Relaxed structures from a DFT study of the reaction Bi (adatom) + Sb (top layer) → Bi (top layer) + Sb (adatom) (incorporation of an adatom) on clean Si(001)-2×1, with its top layer of Sb

They can include metastable forms and reference structures, such as a clean host or a free molecule. Learned potentials proposed many of the starting structures, and made any amorphous part.

A slab (BiH32Sb16Si96, net moment 1 μB), relaxed in r2SCAN+rVV10 with the first 64 atoms held:
145
Lattice="15.3748 0 0 0 15.3748 0 0 0 25" pbc="T T F"
H 1.922 0.789 6
H 5.766 0.789 6
H 9.609 0.789 6
H 13.453 0.789 6
H 1.922 3.055 6
H 5.766 3.055 6
H 9.609 3.055 6
H 13.453 3.055 6
H 1.922 4.633 6
H 5.766 4.633 6
H 9.609 4.633 6
H 13.453 4.633 6
H 1.922 6.899 6
H 5.766 6.899 6
H 9.609 6.899 6
H 13.453 6.899 6
H 1.922 8.476 6
H 5.766 8.476 6
H 9.609 8.476 6
H 13.453 8.476 6
H 1.922 10.742 6
H 5.766 10.742 6
H 9.609 10.742 6
H 13.453 10.742 6
H 1.922 12.32 6
H 5.766 12.32 6
H 9.609 12.32 6
H 13.453 12.32 6
H 1.922 14.586 6
H 5.766 14.586 6
H 9.609 14.586 6
H 13.453 14.586 6
Si 1.922 1.922 6.968
Si 5.766 1.922 6.968
Si 9.609 1.922 6.968
Si 13.453 1.922 6.968
Si 1.922 5.766 6.968
Si 5.766 5.766 6.968
Si 9.609 5.766 6.968
Si 13.453 5.766 6.968
Si 1.922 9.609 6.968
Si 5.766 9.609 6.968
Si 9.609 9.609 6.968
Si 13.453 9.609 6.968
Si 1.922 13.453 6.968
Si 5.766 13.453 6.968
Si 9.609 13.453 6.968
Si 13.453 13.453 6.968
Si 0 1.922 8.327
Si 3.844 1.922 8.327
Si 7.687 1.922 8.327
Si 11.531 1.922 8.327
Si 0 5.766 8.327
Si 3.844 5.766 8.327
Si 7.687 5.766 8.327
Si 11.531 5.766 8.327
Si 0 9.609 8.327
Si 3.844 9.609 8.327
Si 7.687 9.609 8.327
Si 11.531 9.609 8.327
Si 0 13.453 8.327
Si 3.844 13.453 8.327
Si 7.687 13.453 8.327
Si 11.531 13.453 8.327
Si 7.673 0.004 9.693
Si 11.545 0.004 9.693
Si 3.87 3.844 9.681
Si 7.656 3.844 9.684
Si 11.562 3.844 9.684
Si 15.349 3.844 9.681
Si 3.864 7.692 9.673
Si 7.673 7.684 9.693
Si 11.546 7.683 9.693
Si 15.355 7.692 9.673
Si 3.874 11.531 9.686
Si 7.66 11.531 9.687
Si 11.558 11.531 9.687
Si 15.345 11.531 9.686
Si 3.864 15.37 9.673
Si 15.355 15.37 9.673
Si 1.922 0.001 10.969
Si 9.609 0.036 11.022
Si 1.922 3.844 10.97
Si 9.609 3.844 10.969
Si 1.922 7.687 10.969
Si 9.61 7.651 11.022
Si 1.922 11.531 10.97
Si 9.609 11.531 10.978
Si 5.76 3.844 11.11
Si 13.458 3.844 11.11
Si 5.757 7.707 11.085
Si 13.463 7.706 11.085
Si 5.767 11.531 11.12
Si 13.451 11.531 11.12
Si 5.756 15.356 11.086
Si 13.462 15.356 11.086
Si 1.922 1.922 12.292
Si 1.922 5.765 12.292
Si 1.922 9.609 12.289
Si 9.609 9.603 12.304
Si 1.922 13.454 12.289
Si 9.609 13.459 12.304
Si 9.609 1.981 12.364
Si 9.61 5.706 12.364
Si 5.746 1.889 12.469
Si 13.473 1.888 12.47
Si 5.745 5.799 12.47
Si 13.473 5.799 12.469
Si 5.764 9.607 12.513
Si 13.454 9.607 12.514
Si 5.764 13.455 12.514
Si 13.454 13.456 12.514
Si 0.104 1.921 13.735
Si 3.741 1.921 13.734
Si 7.726 1.925 13.75
Si 11.492 1.923 13.75
Si 0.103 5.766 13.735
Si 3.74 5.766 13.735
Si 7.726 5.763 13.749
Si 11.493 5.763 13.75
Si 0.111 9.607 13.744
Si 3.733 9.607 13.744
Si 0.111 13.456 13.744
Si 3.734 13.455 13.744
Si 7.793 9.601 13.754
Si 11.425 9.6 13.755
Si 7.793 13.461 13.754
Si 11.425 13.461 13.755
Sb 0.446 0.005 15.424
Sb 3.397 0.005 15.424
Sb 8.138 0.018 15.439
Sb 11.078 0.018 15.44
Sb 0.429 3.844 15.417
Sb 3.416 3.843 15.417
Sb 7.237 3.845 15.385
Sb 11.983 3.843 15.385
Sb 0.446 7.682 15.424
Sb 3.397 7.682 15.424
Sb 8.138 7.669 15.439
Sb 11.079 7.669 15.44
Sb 0.447 11.531 15.425
Sb 3.398 11.531 15.425
Sb 8.134 11.531 15.434
Sb 11.086 11.531 15.434
Bi 9.61 3.849 17.078

A slab (BiH32Sb16Si96, net moment 1 μB), relaxed in r2SCAN+rVV10 with the first 64 atoms held:
145
Lattice="15.3748 0 0 0 15.3748 0 0 0 25" pbc="T T F"
H 1.922 0.789 6
H 5.766 0.789 6
H 9.609 0.789 6
H 13.453 0.789 6
H 1.922 3.055 6
H 5.766 3.055 6
H 9.609 3.055 6
H 13.453 3.055 6
H 1.922 4.633 6
H 5.766 4.633 6
H 9.609 4.633 6
H 13.453 4.633 6
H 1.922 6.899 6
H 5.766 6.899 6
H 9.609 6.899 6
H 13.453 6.899 6
H 1.922 8.476 6
H 5.766 8.476 6
H 9.609 8.476 6
H 13.453 8.476 6
H 1.922 10.742 6
H 5.766 10.742 6
H 9.609 10.742 6
H 13.453 10.742 6
H 1.922 12.32 6
H 5.766 12.32 6
H 9.609 12.32 6
H 13.453 12.32 6
H 1.922 14.586 6
H 5.766 14.586 6
H 9.609 14.586 6
H 13.453 14.586 6
Si 1.922 1.922 6.968
Si 5.766 1.922 6.968
Si 9.609 1.922 6.968
Si 13.453 1.922 6.968
Si 1.922 5.766 6.968
Si 5.766 5.766 6.968
Si 9.609 5.766 6.968
Si 13.453 5.766 6.968
Si 1.922 9.609 6.968
Si 5.766 9.609 6.968
Si 9.609 9.609 6.968
Si 13.453 9.609 6.968
Si 1.922 13.453 6.968
Si 5.766 13.453 6.968
Si 9.609 13.453 6.968
Si 13.453 13.453 6.968
Si 0 1.922 8.327
Si 3.844 1.922 8.327
Si 7.687 1.922 8.327
Si 11.531 1.922 8.327
Si 0 5.766 8.327
Si 3.844 5.766 8.327
Si 7.687 5.766 8.327
Si 11.531 5.766 8.327
Si 0 9.609 8.327
Si 3.844 9.609 8.327
Si 7.687 9.609 8.327
Si 11.531 9.609 8.327
Si 0 13.453 8.327
Si 3.844 13.453 8.327
Si 7.687 13.453 8.327
Si 11.531 13.453 8.327
Si 11.541 0.005 9.673
Si 15.365 0.005 9.673
Si 3.872 3.844 9.686
Si 7.659 3.844 9.686
Si 11.56 3.844 9.686
Si 15.345 3.844 9.687
Si 3.857 7.691 9.693
Si 7.674 7.691 9.693
Si 11.541 7.683 9.673
Si 15.365 7.683 9.673
Si 3.867 11.531 9.684
Si 7.664 11.531 9.684
Si 11.559 11.531 9.682
Si 15.346 11.531 9.682
Si 3.857 15.371 9.693
Si 7.674 15.371 9.693
Si 13.453 0.046 11.046
Si 1.921 3.844 10.973
Si 9.61 3.844 10.973
Si 13.453 7.641 11.046
Si 1.912 7.716 11.009
Si 9.619 7.715 11.009
Si 1.919 11.531 10.976
Si 9.612 11.531 10.976
Si 1.912 15.347 11.009
Si 9.62 15.347 11.009
Si 5.766 0.011 11.099
Si 5.765 3.844 11.118
Si 13.453 3.844 11.121
Si 5.766 7.676 11.099
Si 5.765 11.531 11.102
Si 13.453 11.531 11.104
Si 1.92 1.918 12.297
Si 9.611 1.918 12.297
Si 1.92 5.77 12.297
Si 9.611 5.769 12.297
Si 13.453 9.534 12.411
Si 1.9 9.651 12.354
Si 9.631 9.651 12.354
Si 1.9 13.411 12.353
Si 9.631 13.411 12.353
Si 13.453 13.528 12.411
Si 5.766 1.921 12.516
Si 13.453 1.919 12.508
Si 5.766 5.766 12.516
Si 13.453 5.768 12.508
Si 5.766 9.594 12.479
Si 5.765 13.468 12.479
Si 0.106 1.913 13.748
Si 3.734 1.919 13.75
Si 7.797 1.919 13.75
Si 11.425 1.912 13.748
Si 0.106 5.775 13.748
Si 3.734 5.768 13.75
Si 11.425 5.775 13.748
Si 0.007 9.615 13.741
Si 3.772 9.602 13.746
Si 7.759 9.602 13.746
Si 11.524 9.615 13.742
Si 0.007 13.448 13.741
Si 11.524 13.447 13.742
Si 3.771 13.46 13.746
Si 7.76 13.46 13.746
Si 7.797 5.768 13.75
Sb 0.438 3.844 15.428
Sb 3.389 3.844 15.431
Sb 8.143 3.843 15.432
Sb 11.094 3.844 15.427
Sb 0.443 7.706 15.428
Sb 3.395 7.693 15.434
Sb 8.135 7.693 15.434
Sb 11.087 7.705 15.428
Sb 3.37 11.531 15.387
Sb 8.162 11.531 15.387
Sb 11.964 11.531 15.418
Sb 14.944 11.531 15.417
Sb 0.443 15.357 15.428
Sb 3.395 15.368 15.434
Sb 8.135 15.368 15.433
Sb 11.087 15.357 15.428
Bi 5.766 11.551 17.043

A slab (BiH32Sb16Si96, net moment 1 μB), relaxed in r2SCAN+rVV10 with the first 64 atoms held:
145
Lattice="15.3748 0 0 0 15.3748 0 0 0 25" pbc="T T F"
H 1.922 0.789 6
H 5.766 0.789 6
H 9.609 0.789 6
H 13.453 0.789 6
H 1.922 3.055 6
H 5.766 3.055 6
H 9.609 3.055 6
H 13.453 3.055 6
H 1.922 4.633 6
H 5.766 4.633 6
H 9.609 4.633 6
H 13.453 4.633 6
H 1.922 6.899 6
H 5.766 6.899 6
H 9.609 6.899 6
H 13.453 6.899 6
H 1.922 8.476 6
H 5.766 8.476 6
H 9.609 8.476 6
H 13.453 8.476 6
H 1.922 10.742 6
H 5.766 10.742 6
H 9.609 10.742 6
H 13.453 10.742 6
H 1.922 12.32 6
H 5.766 12.32 6
H 9.609 12.32 6
H 13.453 12.32 6
H 1.922 14.586 6
H 5.766 14.586 6
H 9.609 14.586 6
H 13.453 14.586 6
Si 1.922 1.922 6.968
Si 5.766 1.922 6.968
Si 9.609 1.922 6.968
Si 13.453 1.922 6.968
Si 1.922 5.766 6.968
Si 5.766 5.766 6.968
Si 9.609 5.766 6.968
Si 13.453 5.766 6.968
Si 1.922 9.609 6.968
Si 5.766 9.609 6.968
Si 9.609 9.609 6.968
Si 13.453 9.609 6.968
Si 1.922 13.453 6.968
Si 5.766 13.453 6.968
Si 9.609 13.453 6.968
Si 13.453 13.453 6.968
Si 0 1.922 8.327
Si 3.844 1.922 8.327
Si 7.687 1.922 8.327
Si 11.531 1.922 8.327
Si 0 5.766 8.327
Si 3.844 5.766 8.327
Si 7.687 5.766 8.327
Si 11.531 5.766 8.327
Si 0 9.609 8.327
Si 3.844 9.609 8.327
Si 7.687 9.609 8.327
Si 11.531 9.609 8.327
Si 0 13.453 8.327
Si 3.844 13.453 8.327
Si 7.687 13.453 8.327
Si 11.531 13.453 8.327
Si 3.874 0 9.685
Si 7.66 0 9.687
Si 11.559 0 9.687
Si 15.345 0 9.686
Si 3.864 3.839 9.674
Si 7.673 3.847 9.693
Si 11.546 3.847 9.693
Si 15.355 3.839 9.673
Si 3.869 7.687 9.681
Si 7.656 7.687 9.684
Si 11.562 7.687 9.684
Si 15.349 7.687 9.681
Si 3.863 11.536 9.673
Si 7.674 11.527 9.693
Si 11.546 11.527 9.693
Si 15.356 11.536 9.673
Si 1.922 0 10.97
Si 9.61 -0.001 10.978
Si 1.922 3.845 10.969
Si 9.609 3.878 11.022
Si 1.922 7.687 10.97
Si 9.609 7.687 10.969
Si 1.922 11.53 10.969
Si 9.61 11.493 11.023
Si 5.768 0 11.119
Si 13.451 0 11.12
Si 5.757 3.826 11.087
Si 13.462 3.825 11.086
Si 5.76 7.687 11.11
Si 13.458 7.687 11.11
Si 5.756 11.551 11.085
Si 13.463 11.551 11.084
Si 1.922 1.923 12.289
Si 9.609 1.927 12.304
Si 1.921 5.766 12.292
Si 1.921 9.609 12.292
Si 9.61 13.445 12.304
Si 1.922 13.452 12.289
Si 9.609 5.823 12.362
Si 9.609 9.548 12.366
Si 5.765 1.924 12.514
Si 13.454 1.924 12.514
Si 5.747 5.734 12.472
Si 13.471 5.732 12.471
Si 5.743 9.643 12.468
Si 13.474 9.645 12.467
Si 5.764 13.451 12.513
Si 13.455 13.45 12.513
Si 0.111 1.925 13.744
Si 3.734 1.924 13.744
Si 0.102 5.765 13.735
Si 3.74 5.766 13.736
Si 11.49 5.765 13.749
Si 0.102 9.611 13.734
Si 3.74 9.609 13.735
Si 7.723 9.605 13.748
Si 11.496 9.605 13.748
Si 0.111 13.451 13.744
Si 3.734 13.451 13.744
Si 7.794 1.93 13.754
Si 11.425 1.929 13.754
Si 7.73 5.768 13.752
Si 7.793 13.444 13.754
Si 11.426 13.443 13.755
Sb 0.446 0 15.425
Sb 3.397 0 15.425
Sb 8.134 -0.001 15.434
Sb 11.086 -0.001 15.434
Sb 0.447 3.849 15.425
Sb 3.398 3.85 15.424
Sb 8.138 3.86 15.44
Sb 11.08 3.86 15.44
Sb 0.422 7.688 15.417
Sb 3.412 7.688 15.418
Sb 7.238 7.687 15.387
Sb 11.986 7.684 15.383
Sb 0.447 11.526 15.424
Sb 3.398 11.526 15.424
Sb 8.138 11.511 15.438
Sb 11.078 11.51 15.439
Bi 9.614 7.827 17.071

A slab (BiH32Sb16Si96, net moment 1 μB), relaxed in r2SCAN+rVV10 with the first 64 atoms held:
145
Lattice="15.3748 0 0 0 15.3748 0 0 0 25" pbc="T T F"
H 1.922 0.789 6
H 5.766 0.789 6
H 9.609 0.789 6
H 13.453 0.789 6
H 1.922 3.055 6
H 5.766 3.055 6
H 9.609 3.055 6
H 13.453 3.055 6
H 1.922 4.633 6
H 5.766 4.633 6
H 9.609 4.633 6
H 13.453 4.633 6
H 1.922 6.899 6
H 5.766 6.899 6
H 9.609 6.899 6
H 13.453 6.899 6
H 1.922 8.476 6
H 5.766 8.476 6
H 9.609 8.476 6
H 13.453 8.476 6
H 1.922 10.742 6
H 5.766 10.742 6
H 9.609 10.742 6
H 13.453 10.742 6
H 1.922 12.32 6
H 5.766 12.32 6
H 9.609 12.32 6
H 13.453 12.32 6
H 1.922 14.586 6
H 5.766 14.586 6
H 9.609 14.586 6
H 13.453 14.586 6
Si 1.922 1.922 6.968
Si 5.766 1.922 6.968
Si 9.609 1.922 6.968
Si 13.453 1.922 6.968
Si 1.922 5.766 6.968
Si 5.766 5.766 6.968
Si 9.609 5.766 6.968
Si 13.453 5.766 6.968
Si 1.922 9.609 6.968
Si 5.766 9.609 6.968
Si 9.609 9.609 6.968
Si 13.453 9.609 6.968
Si 1.922 13.453 6.968
Si 5.766 13.453 6.968
Si 9.609 13.453 6.968
Si 13.453 13.453 6.968
Si 0 1.922 8.327
Si 3.844 1.922 8.327
Si 7.687 1.922 8.327
Si 11.531 1.922 8.327
Si 0 5.766 8.327
Si 3.844 5.766 8.327
Si 7.687 5.766 8.327
Si 11.531 5.766 8.327
Si 0 9.609 8.327
Si 3.844 9.609 8.327
Si 7.687 9.609 8.327
Si 11.531 9.609 8.327
Si 0 13.453 8.327
Si 3.844 13.453 8.327
Si 7.687 13.453 8.327
Si 11.531 13.453 8.327
Si 3.87 0 9.686
Si 7.658 0 9.685
Si 11.562 0 9.685
Si 15.347 0 9.686
Si 3.858 3.846 9.69
Si 7.669 3.839 9.674
Si 11.551 3.84 9.675
Si 15.359 3.847 9.692
Si 3.875 7.687 9.684
Si 7.662 7.687 9.682
Si 11.556 7.687 9.683
Si 15.342 7.687 9.685
Si 3.858 11.528 9.69
Si 7.67 11.536 9.674
Si 11.552 11.535 9.675
Si 15.36 11.527 9.692
Si 1.922 0 10.977
Si 9.61 0 10.967
Si 9.61 3.849 10.973
Si 1.922 3.877 11.019
Si 1.921 7.687 10.968
Si 9.608 7.687 10.974
Si 1.922 11.498 11.019
Si 9.611 11.526 10.973
Si 5.763 0 11.117
Si 13.455 0 11.12
Si 5.773 3.822 11.082
Si 13.445 3.827 11.088
Si 5.771 7.687 11.11
Si 13.447 7.687 11.113
Si 13.445 11.548 11.088
Si 5.774 11.552 11.082
Si 1.922 1.927 12.303
Si 9.611 1.922 12.287
Si 9.609 5.77 12.302
Si 9.609 9.605 12.302
Si 1.922 13.447 12.303
Si 9.611 13.453 12.287
Si 1.921 5.822 12.358
Si 1.922 9.553 12.358
Si 5.766 1.923 12.512
Si 13.452 1.924 12.514
Si 5.785 5.728 12.465
Si 13.432 5.734 12.475
Si 5.785 9.646 12.465
Si 13.432 9.641 12.475
Si 5.766 13.452 12.512
Si 13.452 13.45 12.513
Si 7.797 1.915 13.739
Si 11.421 1.924 13.744
Si 7.782 5.747 13.734
Si 0.044 5.765 13.749
Si 3.803 5.758 13.742
Si 11.43 5.77 13.745
Si 0.044 9.611 13.749
Si 3.804 9.615 13.742
Si 7.782 9.629 13.734
Si 11.429 9.604 13.745
Si 7.798 13.46 13.739
Si 11.421 13.451 13.744
Si 0.106 1.93 13.754
Si 3.738 1.929 13.754
Si 0.106 13.445 13.754
Si 3.738 13.445 13.754
Sb 0.445 0 15.433
Sb 3.398 0 15.434
Sb 8.134 0 15.425
Sb 11.085 0 15.425
Sb 8.131 3.833 15.419
Sb 11.082 3.847 15.425
Sb 0.452 3.859 15.44
Sb 3.393 3.859 15.44
Sb 4.27 7.686 15.375
Sb 11.162 7.687 15.437
Sb 14.98 7.688 15.399
Sb 0.452 11.516 15.44
Sb 3.394 11.515 15.44
Sb 8.131 11.542 15.419
Sb 11.082 11.528 15.426
Bi 8.091 7.688 15.523
Sb 1.949 7.694 16.997

A slab (BiH32Sb16Si96, net moment 1 μB), relaxed in r2SCAN+rVV10 with the first 64 atoms held:
145
Lattice="15.3748 0 0 0 15.3748 0 0 0 25" pbc="T T F"
H 1.922 0.789 6
H 5.766 0.789 6
H 9.609 0.789 6
H 13.453 0.789 6
H 1.922 3.055 6
H 5.766 3.055 6
H 9.609 3.055 6
H 13.453 3.055 6
H 1.922 4.633 6
H 5.766 4.633 6
H 9.609 4.633 6
H 13.453 4.633 6
H 1.922 6.899 6
H 5.766 6.899 6
H 9.609 6.899 6
H 13.453 6.899 6
H 1.922 8.476 6
H 5.766 8.476 6
H 9.609 8.476 6
H 13.453 8.476 6
H 1.922 10.742 6
H 5.766 10.742 6
H 9.609 10.742 6
H 13.453 10.742 6
H 1.922 12.32 6
H 5.766 12.32 6
H 9.609 12.32 6
H 13.453 12.32 6
H 1.922 14.586 6
H 5.766 14.586 6
H 9.609 14.586 6
H 13.453 14.586 6
Si 1.922 1.922 6.968
Si 5.766 1.922 6.968
Si 9.609 1.922 6.968
Si 13.453 1.922 6.968
Si 1.922 5.766 6.968
Si 5.766 5.766 6.968
Si 9.609 5.766 6.968
Si 13.453 5.766 6.968
Si 1.922 9.609 6.968
Si 5.766 9.609 6.968
Si 9.609 9.609 6.968
Si 13.453 9.609 6.968
Si 1.922 13.453 6.968
Si 5.766 13.453 6.968
Si 9.609 13.453 6.968
Si 13.453 13.453 6.968
Si 0 1.922 8.327
Si 3.844 1.922 8.327
Si 7.687 1.922 8.327
Si 11.531 1.922 8.327
Si 0 5.766 8.327
Si 3.844 5.766 8.327
Si 7.687 5.766 8.327
Si 11.531 5.766 8.327
Si 0 9.609 8.327
Si 3.844 9.609 8.327
Si 7.687 9.609 8.327
Si 11.531 9.609 8.327
Si 0 13.453 8.327
Si 3.844 13.453 8.327
Si 7.687 13.453 8.327
Si 11.531 13.453 8.327
Si 3.874 0 9.685
Si 7.661 0 9.686
Si 11.56 0 9.685
Si 15.345 0 9.685
Si 3.864 3.839 9.674
Si 7.672 3.847 9.693
Si 11.545 3.848 9.693
Si 15.354 3.839 9.673
Si 3.871 7.687 9.682
Si 7.657 7.687 9.685
Si 11.561 7.687 9.685
Si 15.348 7.687 9.681
Si 3.864 11.536 9.674
Si 7.673 11.527 9.693
Si 11.546 11.527 9.693
Si 15.354 11.536 9.673
Si 1.922 0 10.97
Si 9.611 0 10.975
Si 1.921 3.843 10.968
Si 9.609 3.879 11.022
Si 1.922 7.687 10.968
Si 9.608 7.687 10.971
Si 1.921 11.531 10.968
Si 9.609 11.495 11.022
Si 5.767 0 11.118
Si 13.452 0 11.119
Si 5.756 3.826 11.087
Si 13.462 3.825 11.086
Si 5.762 7.687 11.113
Si 13.458 7.687 11.11
Si 5.756 11.549 11.087
Si 13.462 11.55 11.086
Si 1.923 1.922 12.29
Si 9.611 1.926 12.301
Si 1.92 5.766 12.29
Si 1.921 9.609 12.29
Si 9.611 13.448 12.301
Si 1.923 13.452 12.29
Si 9.606 5.824 12.364
Si 9.607 9.551 12.365
Si 5.766 1.923 12.513
Si 13.454 1.924 12.514
Si 5.75 5.733 12.474
Si 13.472 5.733 12.471
Si 5.75 9.642 12.474
Si 13.472 9.642 12.47
Si 5.766 13.452 12.513
Si 13.454 13.451 12.514
Si 0.11 1.924 13.744
Si 3.735 1.923 13.744
Si 0.103 5.763 13.736
Si 3.74 5.761 13.731
Si 11.489 5.763 13.748
Si 0.103 9.612 13.735
Si 3.74 9.613 13.731
Si 11.49 9.61 13.748
Si 0.11 13.451 13.744
Si 3.735 13.451 13.744
Si 7.795 1.923 13.751
Si 11.426 1.929 13.754
Si 7.729 5.757 13.755
Si 7.729 9.619 13.755
Si 11.426 13.444 13.754
Si 7.796 13.452 13.751
Sb 0.446 0 15.426
Sb 3.398 0 15.425
Sb 8.133 0 15.433
Sb 11.086 0 15.434
Sb 0.447 3.848 15.425
Sb 3.399 3.849 15.424
Sb 8.141 3.847 15.436
Sb 11.082 3.859 15.441
Sb 0.424 7.688 15.419
Sb 3.409 7.687 15.408
Sb 11.975 7.686 15.382
Sb 0.447 11.527 15.425
Sb 3.399 11.526 15.424
Sb 8.142 11.528 15.436
Sb 11.082 11.515 15.442
Bi 7.223 7.688 15.513
Sb 9.708 7.701 17.067

A slab (BiH32Sb16Si96, net moment 1 μB), relaxed in r2SCAN+rVV10 with the first 64 atoms held:
145
Lattice="15.3748 0 0 0 15.3748 0 0 0 25" pbc="T T F"
H 1.922 0.789 6
H 5.766 0.789 6
H 9.609 0.789 6
H 13.453 0.789 6
H 1.922 3.055 6
H 5.766 3.055 6
H 9.609 3.055 6
H 13.453 3.055 6
H 1.922 4.633 6
H 5.766 4.633 6
H 9.609 4.633 6
H 13.453 4.633 6
H 1.922 6.899 6
H 5.766 6.899 6
H 9.609 6.899 6
H 13.453 6.899 6
H 1.922 8.476 6
H 5.766 8.476 6
H 9.609 8.476 6
H 13.453 8.476 6
H 1.922 10.742 6
H 5.766 10.742 6
H 9.609 10.742 6
H 13.453 10.742 6
H 1.922 12.32 6
H 5.766 12.32 6
H 9.609 12.32 6
H 13.453 12.32 6
H 1.922 14.586 6
H 5.766 14.586 6
H 9.609 14.586 6
H 13.453 14.586 6
Si 1.922 1.922 6.968
Si 5.766 1.922 6.968
Si 9.609 1.922 6.968
Si 13.453 1.922 6.968
Si 1.922 5.766 6.968
Si 5.766 5.766 6.968
Si 9.609 5.766 6.968
Si 13.453 5.766 6.968
Si 1.922 9.609 6.968
Si 5.766 9.609 6.968
Si 9.609 9.609 6.968
Si 13.453 9.609 6.968
Si 1.922 13.453 6.968
Si 5.766 13.453 6.968
Si 9.609 13.453 6.968
Si 13.453 13.453 6.968
Si 0 1.922 8.327
Si 3.844 1.922 8.327
Si 7.687 1.922 8.327
Si 11.531 1.922 8.327
Si 0 5.766 8.327
Si 3.844 5.766 8.327
Si 7.687 5.766 8.327
Si 11.531 5.766 8.327
Si 0 9.609 8.327
Si 3.844 9.609 8.327
Si 7.687 9.609 8.327
Si 11.531 9.609 8.327
Si 0 13.453 8.327
Si 3.844 13.453 8.327
Si 7.687 13.453 8.327
Si 11.531 13.453 8.327
Si 3.873 0 9.686
Si 7.658 0 9.686
Si 11.561 0 9.685
Si 15.348 0 9.685
Si 3.852 3.84 9.675
Si 7.675 3.839 9.674
Si 11.544 3.847 9.691
Si 15.361 3.847 9.692
Si 3.872 7.687 9.684
Si 7.658 7.687 9.683
Si 11.554 7.687 9.684
Si 15.351 7.687 9.684
Si 3.853 11.535 9.675
Si 7.675 11.535 9.674
Si 11.544 11.528 9.691
Si 15.362 11.527 9.692
Si 1.923 0 10.973
Si 9.611 0 10.971
Si 5.764 3.801 11.05
Si 1.93 3.874 11.012
Si 9.6 3.871 11.006
Si 1.924 7.687 10.978
Si 9.605 7.687 10.976
Si 1.93 11.501 11.011
Si 9.599 11.505 11.005
Si 5.764 11.574 11.05
Si 5.765 0 11.12
Si 13.454 0 11.117
Si 13.452 3.829 11.095
Si 5.767 7.688 11.109
Si 13.453 7.687 11.102
Si 13.453 11.544 11.096
Si 1.924 1.926 12.295
Si 9.608 1.925 12.293
Si 9.584 9.57 12.349
Si 1.925 13.449 12.295
Si 9.609 13.45 12.293
Si 5.764 5.693 12.42
Si 1.939 5.811 12.358
Si 9.585 5.805 12.35
Si 1.941 9.565 12.357
Si 5.764 9.682 12.42
Si 5.765 1.925 12.507
Si 13.455 1.921 12.515
Si 13.453 5.746 12.472
Si 13.453 9.628 12.474
Si 5.765 13.451 12.507
Si 13.454 13.452 12.515
Si 0.111 1.924 13.748
Si 3.737 1.93 13.748
Si 7.795 1.925 13.744
Si 11.423 1.922 13.746
Si 11.461 5.749 13.738
Si 0.064 5.756 13.747
Si 3.832 5.776 13.748
Si 7.701 5.756 13.742
Si 0.066 9.618 13.746
Si 3.832 9.598 13.748
Si 7.701 9.62 13.742
Si 11.458 9.624 13.737
Si 3.737 13.444 13.748
Si 0.111 13.45 13.748
Si 7.795 13.451 13.743
Si 11.422 13.451 13.746
Sb 0.455 -0.001 15.431
Sb 3.407 0 15.429
Sb 8.127 0 15.426
Sb 11.078 0 15.43
Sb 0.446 3.848 15.435
Sb 8.133 3.849 15.427
Sb 11.084 3.845 15.433
Sb 3.398 3.86 15.428
Sb 0.412 7.687 15.404
Sb 4.204 7.687 15.436
Sb 11.079 7.686 15.374
Sb 0.446 11.526 15.435
Sb 3.398 11.514 15.429
Sb 8.133 11.527 15.426
Sb 11.083 11.528 15.433
Bi 7.265 7.688 15.527
Sb 13.419 7.745 16.961
